Relaxed surfaces of TiZrN2 (Fd-3m)

Miller indices refer to the conventional cell with roughly a = 8.8 Å. A slab's termination, or an adsorbate's site, needn't be the most stable one. Unless it was free, the lattice is the bulk crystal's, which may come from another functional.

A (100) slab (24 N, 12 Ti and 12 Zr atoms), relaxed in r2SCAN:
48
Lattice="6.2488 0 0 0 6.2488 0 0 0 26.1437" pbc="T T F"
N 1.562 1.492 7.535
N 4.687 1.501 7.488
N 4.687 4.747 7.488
N 1.562 4.757 7.535
Zr 0.011 3.124 7.619
Zr 3.113 3.124 7.619
Ti 0.038 0 7.734
Ti 3.086 0 7.734
N 0.078 0 9.708
N 3.046 0 9.708
Ti 1.562 1.572 9.79
Zr 4.687 1.562 9.788
N 0.07 3.124 9.763
N 3.054 3.124 9.763
Ti 1.562 4.677 9.79
Zr 4.687 4.686 9.788
Zr 3.128 0 11.942
Zr 6.245 0 11.942
N 1.562 1.635 11.948
Ti 3.13 3.124 11.932
Ti 6.243 3.124 11.932
N 1.562 4.614 11.948
N 4.687 1.633 12.054
N 4.687 4.616 12.054
N 3.195 3.124 14.09
N 6.178 3.124 14.09
N 3.197 0 14.196
N 6.176 0 14.196
Zr 1.562 1.566 14.201
Ti 4.687 1.568 14.211
Zr 1.562 4.683 14.201
Ti 4.687 4.681 14.211
Ti 3.134 0 16.353
Ti 6.239 0 16.353
N 1.562 1.484 16.436
N 4.687 1.492 16.381
Zr 0 3.124 16.356
Zr 3.125 3.124 16.356
N 1.562 4.765 16.436
N 4.687 4.757 16.381
Ti 1.562 1.524 18.409
Ti 1.562 4.725 18.409
Zr 4.687 1.551 18.524
Zr 4.687 4.698 18.524
N 0.071 0 18.608
N 3.054 0 18.608
N 0.061 3.124 18.656
N 3.064 3.124 18.656
